Relaxed surfaces of Sr2Hf7O16 (R-3)

Miller indices refer to the conventional cell with roughly a = 6.3 Å, c = 26.6 Å. A slab's termination, or an adsorbate's site, needn't be the most stable one. Unless it was free, the lattice is the bulk crystal's, which may come from another functional.

A (1 1 -2 12) slab (42 Hf, 96 O and 12 Sr atoms), relaxed in r2SCAN+rVV10 with the first 68 atoms held:
150
Lattice="11.0138 0 0 3.6713 15.5032 0 0 0 28.722" pbc="T T F"
O 3.643 4.275 11.747
O 11.345 11.45 11.748
O 3.74 8.606 11.778
O 3.41 11.352 11.816
O 7.343 6.545 11.931
O 11.014 6.534 11.914
Hf 9.165 7.506 11.854
O 7.671 3.849 12.044
O 10.714 3.809 12.072
O 5.807 14.011 13.014
O 8.85 13.971 13.042
Hf 7.355 10.314 13.231
O 5.507 11.286 13.171
O 9.178 11.275 13.155
O 5.176 6.37 13.338
O 2.097 6.468 13.269
O 12.78 9.214 13.307
O 12.878 13.545 13.339
Hf 3.863 10.024 13.433
Hf 10.81 10.043 13.421
Sr 11.014 15.352 13.444
Hf 7.151 5.188 13.47
Hf 11.218 5.169 13.483
Sr 3.671 15.363 13.46
Hf 7.343 15.358 13.452
O 9.15 1.667 13.565
O 9.247 5.998 13.597
O 8.917 8.744 13.635
O 5.838 8.842 13.566
O 1.836 3.937 13.749
O 5.507 3.926 13.733
Hf 3.658 4.898 13.673
O 2.164 1.241 13.862
O 5.207 1.201 13.89
O 11.314 11.403 14.832
O 3.343 11.363 14.86
Hf 1.849 7.706 15.049
O 3.671 8.667 14.973
O 11.014 8.678 14.99
O 7.604 3.86 15.087
O 7.273 6.606 15.125
O 10.683 3.762 15.156
Hf 5.303 7.434 15.239
O 7.371 10.936 15.157
Hf 1.644 2.58 15.289
Hf 5.711 2.561 15.301
Hf 9.369 7.416 15.252
Sr 5.507 12.744 15.262
Hf 12.849 12.749 15.27
Sr 9.178 12.755 15.278
O 3.74 3.39 15.415
O 11.345 6.234 15.384
O 7.314 14.562 15.383
Hf 9.165 2.29 15.491
O 3.41 6.136 15.453
O 7.343 1.329 15.567
O 11.014 1.318 15.551
O 3.371 14.096 15.708
O 11.342 14.136 15.68
O 5.807 8.795 16.65
O 8.85 8.755 16.678
O 5.507 6.07 16.808
O 9.178 6.058 16.792
O 2.097 1.252 16.906
O 1.766 3.998 16.944
Hf 7.355 5.098 16.868
O 5.176 1.154 16.974
O 12.878 8.328 16.976
O 3.432 2.509 7.213
O 7.204 3.117 7.501
O 10.887 3.445 7.532
Hf 9.14 2.343 8.024
Hf 5.321 2.543 7.96
Hf 1.568 2.45 8.075
O 8.081 0.675 8.3
O 10.836 1.015 8.264
O 5.285 0.958 9.119
O 5.066 3.864 9.348
O 2.12 1.002 9.402
O 2.038 3.838 9.422
O 9.118 3.27 9.731
Sr 10.947 5.242 9.712
Sr 7.312 5.223 9.781
O 12.927 14.229 9.778
Hf 3.816 15.202 9.831
Hf 7.365 15.201 9.846
Hf 10.979 15.191 9.811
O 5.718 13.977 9.905
O 9.031 13.99 9.93
Hf 3.593 5.219 10.041
O 9.125 6.73 10.029
O 5.127 6.479 10.246
O 2.153 6.605 10.174
O 7.577 1.13 11.158
O 10.75 1.103 11.18
O 3.723 13.9 11.446
O 11.054 13.93 11.445
O 3.763 0.627 11.536
O 7.27 9.054 11.484
O 7.361 12.052 11.495
Hf 12.886 12.805 11.514
Sr 1.818 2.443 11.615
Sr 5.54 2.47 11.635
Hf 5.354 12.647 11.646
Hf 9.393 12.667 11.638
Hf 9.179 2.501 11.683
Hf 5.688 7.807 11.747
Hf 12.652 7.847 11.717
O 10.826 8.881 11.653
Hf 3.869 4.756 17.005
Hf 10.832 4.797 16.975
Hf 7.342 10.103 17.039
O 5.694 3.723 17.069
Sr 10.981 10.134 17.087
Sr 3.689 10.161 17.107
Hf 10.799 15.44 17.084
Hf 3.824 15.46 17.076
O 9.16 0.552 17.227
O 9.25 3.55 17.238
O 12.758 11.977 17.186
Hf 7.306 15.302 17.208
O 5.455 14.207 17.276
O 9.138 14.177 17.277
O 5.771 11.501 17.542
O 8.944 11.474 17.564
O 3.354 5.998 18.548
O 11.394 6.125 18.476
O 7.395 5.874 18.693
Hf 1.914 7.384 18.681
O 3.46 14.13 18.817
O 11.161 14.117 18.792
Sr 9.208 7.38 18.941
Hf 5.362 12.905 18.892
Hf 9.213 12.916 18.911
Hf 12.827 12.906 18.876
O 7.265 13.878 18.944
Sr 5.574 7.362 19.01
O 7.403 9.333 18.991
O 3.469 8.765 19.3
O 3.387 11.602 19.32
O 11.455 8.74 19.374
O 11.236 11.646 19.603
O 8.44 11.929 20.422
O 5.685 11.589 20.458
Hf 3.939 10.154 20.647
Hf 7.38 10.261 20.698
Hf 11.2 10.061 20.762
O 5.633 9.159 21.19
O 9.317 9.487 21.221
O 13.089 10.094 21.509

A (11-23) slab (28 Hf, 64 O and 8 Sr atoms), relaxed in r2SCAN+rVV10:
100
Lattice="9.5963 0 0 2.1068 10.8104 0 0 0 26.3512" pbc="T T F"
O 2.419 10.768 7.644
O 3.365 1.267 7.695
O 6.339 2.469 7.705
O 7.808 9.784 7.732
O 4.923 8.528 7.785
O 3.968 4.697 8.248
O 1.727 6.785 8.192
O 1.073 3.864 8.262
Hf 4.131 10.494 8.444
Hf 5.352 0.843 8.455
Sr 8.85 2.035 8.517
Sr 10.296 9.219 8.53
Hf 3.667 6.974 8.679
Hf 2.811 2.999 8.759
Hf 5.902 4.148 8.815
Hf 9.704 5.612 8.814
Hf 6.753 8.389 8.77
O 7.965 4.453 8.926
O 8.561 7.343 8.892
O 5.708 6.414 9.146
O 6.993 0.511 9.632
O 1.657 1.41 9.572
O 3.199 8.865 9.558
O 4.756 2.469 9.701
O 6.079 10.296 9.657
O 10.048 5.567 10.723
O 3.408 6.577 10.654
O 2.721 3.52 10.794
O 5.881 4.449 10.812
O 6.611 8.113 10.796
O 9.063 1.671 11.172
O 10.587 9.449 11.184
Hf 5.491 6.433 11.394
Hf 7.453 0.412 11.636
Hf 1.436 1.697 11.579
Hf 2.816 8.665 11.6
O 3.819 10.435 11.624
Sr 8.197 4 11.681
Sr 8.897 7.656 11.704
Hf 4.675 3.034 11.781
Hf 5.906 9.885 11.751
Hf 2.098 5.216 11.99
O 3.543 1.268 12.162
O 6.464 2.185 12.159
O 7.922 10.04 12.152
O 0.954 3.56 12.504
O 1.694 7.153 12.52
O 4.766 8.118 12.474
O 4.119 5.024 12.596
O 7.02 6.11 12.648
O 7.959 0.322 13.703
O 1.263 1.408 13.755
O 4.429 2.872 13.847
O 5.795 10.089 13.831
O 2.724 9.124 13.877
O 8.515 4.247 14.192
O 1.839 5.164 14.19
O 9.164 7.203 14.2
Hf 3.285 1.216 14.362
Hf 0.708 3.398 14.57
Hf 1.583 7.357 14.6
Sr 8.189 9.586 14.647
Sr 6.782 2.432 14.67
Hf 7.526 6.019 14.715
O 3.671 6.807 14.728
Hf 3.946 4.735 14.773
Hf 4.673 8.577 14.751
Hf 11.595 10.809 14.958
O 5.916 4.761 15.18
O 6.499 7.793 15.167
O 9.098 1.982 15.539
O 4.931 0.864 15.628
O 2.661 2.912 15.557
O 10.475 9.129 15.555
O 4.082 10.665 15.697
O 10.223 3.963 16.65
O 7.986 5.921 16.719
O 1.411 6.946 16.694
O 3.726 5.022 16.779
O 4.29 8.377 16.793
O 9.271 0.018 17.206
O 7.014 1.978 17.425
Hf 5.275 0.82 17.537
Hf 9.077 2.284 17.536
O 8.525 9.899 17.459
Hf 2.572 3.432 17.592
Hf 10.333 8.853 17.581
Hf 3.823 10.268 17.672
Sr 6.129 4.396 17.834
Sr 6.79 8.023 17.821
Hf 9.627 5.589 17.896
Hf 3.358 6.748 17.907
O 1.415 1.735 18.103
O 4.309 2.567 18.089
O 5.763 10.457 18.159
O 8.64 3.962 18.646
O 9.278 7.458 18.62
O 2.567 8.714 18.566
O 2.018 5.164 18.656
O 5.071 6.474 18.707

A (11-26) slab (28 Hf, 64 O and 8 Sr atoms), relaxed in r2SCAN+rVV10:
100
Lattice="11.0138 0 0 3.6713 10.9108 0 0 0 26.1565" pbc="T T F"
O 7.421 5.13 7.502
O 3.875 4.008 7.622
O 11.154 4.83 7.618
Hf 9.19 4.232 8.326
Hf 1.976 4.275 8.265
Hf 5.792 4.259 8.362
O 9.254 8.78 8.798
O 7.532 3.131 9.002
Sr 11.1 7.233 9.038
O 13.3 8.751 9.029
O 10.243 2.769 9.145
Sr 7.389 7.333 9.054
O 5.247 8.733 9.079
O 2.289 5.959 9.151
O 3.302 0.73 9.339
O 5.302 5.937 9.272
Hf 3.778 7.423 9.393
O 7.202 0.413 9.66
O 9.237 5.589 9.687
O 1.91 3.253 9.947
O 0.062 0.17 9.982
O 5.306 3.258 10.114
Hf 12.739 10.373 10.085
Hf 5.666 10.386 10.172
Hf 9.355 9.985 10.288
Hf 3.643 2.186 10.715
O 11.147 9.087 10.675
O 7.38 9.352 10.743
Hf 7.074 2.185 10.787
Hf 11.079 2.169 10.816
O 9.083 1.36 11.158
O 3.721 7.149 11.3
O 5.192 0.972 11.456
O 2.062 1.196 11.6
O 10.773 6.698 11.727
O 7.702 6.809 11.72
O 7.625 3.935 11.787
O 10.744 3.918 11.824
Sr 1.839 5.306 11.798
Sr 5.548 5.352 11.825
Hf 9.191 5.356 11.814
O 13.125 9.695 11.99
O 5.208 9.61 12.144
O 3.641 3.588 12.289
O 9.297 9.292 12.455
Hf 11.291 8.419 12.63
Hf 7.193 8.553 12.626
O 7.271 1.429 12.831
O 10.913 1.443 12.887
Hf 3.737 8.317 13.008
Hf 9.112 0.534 13.149
O 5.579 7.422 13.325
O 12.95 7.408 13.269
Hf 5.657 0.298 13.531
Hf 1.559 0.431 13.526
O 7.223 10.47 13.701
O 9.208 5.263 13.868
O 11.312 10.152 14.012
O 3.396 10.067 14.167
Hf 3.658 3.495 14.342
Sr 7.301 3.499 14.331
O 2.105 4.933 14.332
O 5.147 2.042 14.436
O 2.076 2.153 14.43
Sr 11.01 3.545 14.358
O 5.225 4.916 14.369
O 10.787 7.655 14.557
O 7.658 7.879 14.701
O 9.129 1.701 14.857
O 3.766 7.491 14.998
Hf 12.784 6.682 15.34
Hf 5.775 6.666 15.37
Hf 9.207 6.665 15.441
O 9.141 10.41 15.413
O 5.374 10.675 15.482
Hf 7.166 9.777 15.868
O 7.544 5.593 16.043
Hf 10.854 9.375 15.984
Hf 3.782 9.389 16.072
O 10.939 5.598 16.209
O 12.788 8.681 16.175
O 3.613 3.262 16.469
O 5.647 8.438 16.496
Hf 9.071 1.428 16.763
O 9.547 8.121 16.818
O 7.548 2.914 16.884
O 10.561 2.892 17.006
O 2.606 6.082 17.011
O 7.603 0.118 17.078
O 10.563 0.1 17.128
Sr 5.461 1.518 17.102
Sr 1.749 1.618 17.118
O 5.318 5.72 17.154
O 3.595 0.071 17.358
Hf 3.659 4.619 17.83
Hf 7.058 4.592 17.795
Hf 10.874 4.576 17.892
O 1.695 4.021 18.539
O 8.974 4.843 18.534
O 5.428 3.721 18.654
